Relaxed surfaces of Si5Zr4Se3 (P4mm)

Miller indices refer to the conventional cell with roughly a = 5.1 Å, c = 8.3 Å. A slab's termination, or an adsorbate's site, needn't be the most stable one. Unless it was free, the lattice is the bulk crystal's, which may come from another functional.

A (001) slab (6 Se, 10 Si and 8 Zr atoms), relaxed in r2SCAN with the first 8 atoms held:
24
Lattice="5.1434 0 0 0 5.1434 0 0 0 29.7387" pbc="T T F"
Zr 0 0 12.754
Zr 2.572 2.572 12.818
Se 2.572 0 13.86
Se 0 2.572 13.86
Se 2.572 2.572 15.878
Si 0 0 16.273
Zr 2.572 0 16.846
Zr 0 2.572 16.846
Se 2.572 2.572 7.348
Si 0 0 7.951
Zr 2.572 0 8.48
Zr 0 2.572 8.48
Si 1.293 1.293 10.644
Si 3.851 1.293 10.644
Si 1.293 3.851 10.644
Si 3.851 3.851 10.644
Si 1.291 1.291 19.029
Si 3.852 1.291 19.029
Si 1.291 3.852 19.029
Si 3.852 3.852 19.029
Zr 0 0 21.161
Zr 2.572 2.572 21.193
Se 2.572 0 22.304
Se 0 2.572 22.304

A (100) slab (6 Se, 10 Si and 8 Zr atoms), relaxed in r2SCAN with the first 12 atoms held:
24
Lattice="5.1434 0 0 0 8.3784 0 0 0 24.0057" pbc="T T F"
Zr 0 2.069 10.072
Se 2.572 3.175 10.072
Si 0 5.588 10.072
Zr 2.572 6.161 10.072
Si 1.291 8.341 11.362
Si 3.853 8.341 11.362
Zr 2.572 2.133 12.643
Se 0 3.175 12.643
Se 2.572 5.193 12.643
Zr 0 6.161 12.643
Si 1.291 8.341 13.925
Si 3.853 8.341 13.925
Se 2.572 5.287 7.227
Se 0 2.989 7.316
Zr 0 6.011 7.632
Zr 2.572 2.186 7.725
Si 1.268 8.328 8.742
Si 3.875 8.328 8.742
Zr 2.572 6.113 15.1
Zr 0 2.05 15.174
Se 2.572 3.162 15.374
Si 0 6.239 15.802
Si 1.283 8.289 16.368
Si 3.86 8.289 16.368

A (111) slab (12 Se, 20 Si and 16 Zr atoms), relaxed in r2SCAN with the first 18 atoms held:
48
Lattice="7.2739 0 0 3.6369 9.1338 0 0 0 28.1877" pbc="T T F"
Si 5.462 6.203 11.932
Si 9.086 6.203 11.932
Zr 1.818 3.479 12.732
Zr 5.455 3.479 12.732
Zr 3.637 8.135 12.771
Zr 7.274 8.194 12.796
Si 3.637 5.476 13.607
Si 7.274 5.482 13.594
Se 3.637 1.868 14.015
Si 7.274 2.229 14.172
Se 5.455 8.426 14.88
Se 9.092 8.426 14.88
Si 5.449 4.755 15.269
Si 9.099 4.755 15.269
Zr 1.818 2.031 16.069
Zr 5.455 2.031 16.069
Zr 3.637 6.745 16.133
Zr 7.274 6.687 16.107
Si 7.274 6.399 7.901
Se 1.861 2.262 8.181
Se 5.413 2.262 8.181
Si 5.414 7.688 8.688
Si 9.134 7.688 8.688
Zr 7.274 0.681 9.421
Zr 3.637 0.652 9.47
Zr 5.496 4.896 9.454
Zr 9.051 4.896 9.454
Si 3.637 6.888 10.21
Si 7.274 7.019 10.304
Si 3.637 3.357 10.593
Se 7.274 3.333 10.698
Se 1.792 0.757 11.558
Se 5.482 0.757 11.558
Si 3.637 4.024 16.867
Si 7.274 4.035 16.909
Se 7.274 0.402 17.454
Si 3.637 0.796 17.547
Se 5.45 6.998 18.274
Se 9.098 6.998 18.274
Si 1.8 3.269 18.653
Si 5.474 3.269 18.653
Zr 3.637 5.206 19.225
Zr 1.923 0.566 19.419
Zr 5.351 0.566 19.419
Zr 7.274 5.31 19.403
Si 3.637 2.721 20.19
Si 7.274 2.674 20.231
Se 7.274 8.067 20.847

A (201) slab (15 Se, 25 Si and 20 Zr atoms), relaxed in r2SCAN with the first 17 atoms held:
60
Lattice="5.1434 0 0 0 17.5285 0 0 0 26.0347" pbc="T T F"
Si 0 13.352 10.991
Zr 0 5.135 11.159
Zr 2.572 13.899 11.159
Zr 0 0.469 12.417
Zr 2.572 9.294 12.436
Se 2.572 1.526 12.742
Se 0 10.29 12.742
Si 1.291 6.843 13.024
Si 3.853 6.843 13.024
Si 1.291 15.605 13.033
Si 3.853 15.605 13.033
Se 2.572 12.22 13.334
Si 0 3.833 13.45
Zr 2.572 4.381 13.618
Zr 0 13.145 13.618
Zr 0 8.478 14.876
Zr 2.572 17.303 14.894
Se 2.572 2.86 7.591
Se 0 11.626 7.639
Zr 0 1.873 7.803
Zr 2.572 10.753 7.824
Si 0 6.047 8.087
Si 1.257 8.29 8.184
Si 3.886 8.29 8.184
Se 2.572 13.686 8.206
Si 1.317 17.062 8.169
Si 3.827 17.062 8.169
Zr 0 14.541 8.689
Zr 2.572 5.847 8.757
Zr 2.572 1.273 10.025
Zr 0 9.989 10.024
Se 0 2.302 10.343
Se 2.572 11.065 10.365
Si 1.28 16.338 10.531
Si 3.863 16.338 10.531
Si 1.303 7.578 10.59
Si 3.841 7.578 10.59
Se 2.572 4.207 10.827
Se 2.572 9.552 15.222
Se 0 0.726 15.253
Si 1.29 6.079 15.476
Si 3.853 6.079 15.476
Si 1.284 14.816 15.491
Si 3.859 14.816 15.491
Se 2.572 2.654 15.75
Zr 0 3.609 16.005
Zr 2.572 12.337 16.041
Si 0 12.161 16.064
Zr 2.572 7.825 17.312
Zr 0 16.446 17.291
Se 0 8.779 17.669
Se 2.572 -0.002 17.877
Si 1.295 5.355 17.889
Si 3.849 5.355 17.889
Si 1.275 14.026 17.884
Si 3.868 14.026 17.884
Zr 2.572 2.886 18.328
Zr 0 11.533 18.454
Se 2.572 10.763 18.631
Si 0 3.498 18.852

A (211) slab (15 Se, 25 Si and 20 Zr atoms), relaxed in r2SCAN with the first 24 atoms held:
60
Lattice="9.8312 0 0 -4.4494 10.1642 0 0 0 26.625" pbc="T T F"
Si 4.762 0.081 11.466
Si -0.707 2.324 11.646
Zr -1.89 4.905 11.618
Si 1.984 7.401 11.638
Zr 3.163 4.832 11.66
Se -3.089 9.444 11.936
Se 5.771 3.451 12.471
Si 0.643 5.518 12.743
Zr -0.544 8.096 12.727
Si 7.784 0.441 12.751
Zr 4.454 8.053 12.752
Se 2.706 2.471 13.045
Si -2.378 6.465 13.684
Zr 5.251 1.124 13.836
Zr 0.472 1.051 13.878
Si -0.707 3.621 13.856
Si 1.984 8.708 13.864
Se 4.051 5.663 14.154
Se -1.369 9.834 14.689
Zr 6.596 4.316 14.945
Si 7.784 1.737 14.961
Zr 1.763 4.272 14.971
Si 0.643 6.824 14.969
Se 5.397 8.855 15.263
Se 6.684 6.585 7.484
Si 0.495 3.025 8.448
Zr -0.684 5.42 8.444
Si 3.207 8.037 8.387
Zr 4.506 5.617 8.56
Se -1.71 10.038 8.555
Si 7.877 3.212 8.836
Si 1.933 6.183 9.368
Zr 5.93 8.622 9.431
Si 9.128 1.106 9.501
Se 4.038 3.168 9.508
Zr 0.693 8.698 9.466
Se -1.404 7.213 10.264
Zr 1.856 1.649 10.48
Si 3.312 9.333 10.46
Zr 6.571 1.753 10.605
Si 0.64 4.213 10.567
Se 5.418 6.297 10.882
Si 4.609 2.723 15.837
Zr 3.198 7.382 16.032
Zr -1.944 7.492 16.007
Si -0.724 4.943 16.055
Si 1.994 10.011 16.137
Se 1.385 1.833 16.38
Zr 8.885 0.561 17.04
Si 0.76 8.078 17.1
Zr 3.911 0.54 17.196
Se 5.785 6.098 17.151
Si 7.782 3.047 17.254
Se 2.705 5.136 17.487
Zr 5.027 3.659 18.11
Si 6.558 1.168 18.221
Zr 0.628 3.662 18.172
Si -0.5 6.144 18.222
Si -1.073 8.345 18.551
Se 2.955 2.297 19.254

A (101) slab (9 Se, 15 Si and 12 Zr atoms), relaxed in r2SCAN with the first 12 atoms held:
36
Lattice="5.1434 0 0 0 9.8312 0 0 0 26.8878" pbc="T T F"
Si 0 2.071 11.883
Zr 2.572 2.56 12.183
Si 1.291 5.093 12.224
Si 3.853 5.093 12.224
Zr 2.572 7.612 12.267
Se 0 8.501 12.813
Se 2.572 0.39 13.869
Zr 0 1.214 14.375
Si 1.291 3.742 14.424
Si 3.853 3.742 14.424
Zr 0 6.213 14.426
Se 2.572 7.155 15.004
Si 0 5.564 7.273
Zr 2.572 5.3 7.931
Si 1.238 7.712 7.917
Si 3.905 7.712 7.917
Zr 2.572 0.279 8.115
Se 0 1.206 8.149
Se 2.572 3.045 9.296
Zr 0 3.893 9.927
Si 1.297 6.422 10.076
Si 3.846 6.422 10.076
Zr 0 8.914 10.116
Se 2.572 0.023 10.676
Si 0 9.469 16.481
Zr 2.572 9.668 16.525
Si 1.286 2.38 16.571
Si 3.858 2.38 16.571
Zr 2.572 4.918 16.704
Se 0 5.837 17.233
Si 1.28 1.036 18.689
Si 3.863 1.036 18.689
Zr 0 3.484 18.708
Se 2.572 7.695 18.698
Zr 0 8.354 18.687
Se 2.572 4.235 19.388

A (102) slab (12 Se, 20 Si and 16 Zr atoms), relaxed in r2SCAN with the first 22 atoms held:
48
Lattice="5.1434 0 0 0 13.2671 0 0 0 29.3701" pbc="T T F"
Si 1.291 2.28 12.068
Si 3.853 2.28 12.068
Se 2.572 7.296 12.126
Se 2.572 10.565 12.066
Zr 0 11.176 12.817
Zr 2.572 4.644 12.941
Si 1.291 0.279 13.698
Si 3.853 0.279 13.698
Se 0 5.302 13.75
Si 0 8.82 13.996
Zr 2.572 9.182 14.441
Zr 0 2.61 14.516
Se 2.572 6.577 15.315
Si 1.291 11.559 15.316
Si 3.853 11.559 15.316
Se 2.572 3.308 15.374
Zr 0 7.188 16.065
Zr 2.572 0.656 16.189
Si 1.291 9.558 16.946
Si 3.853 9.558 16.946
Se 0 1.314 16.998
Si 0 4.832 17.244
Si 0 4.32 7.646
Zr 2.572 3.833 8.122
Se 2.572 1.241 8.639
Si 1.242 6.186 8.853
Si 3.901 6.186 8.853
Zr 0 1.973 9.555
Zr 2.572 8.398 9.821
Se 0 9.238 10.2
Si 1.296 4.263 10.493
Si 3.847 4.263 10.493
Si 0 12.881 10.735
Zr 2.572 13.214 11.205
Zr 0 6.584 11.333
Zr 2.572 5.174 17.643
Zr 0 11.87 17.776
Si 1.287 7.553 18.515
Si 3.856 7.553 18.515
Se 2.572 12.555 18.658
Se 2.572 2.637 19.006
Zr 0 3.267 19.187
Zr 2.572 9.918 19.43
Si 1.28 5.622 20.086
Si 3.864 5.622 20.086
Se 0 10.611 20.26
Zr 0 7.956 20.9
Se 2.572 8.533 21.776
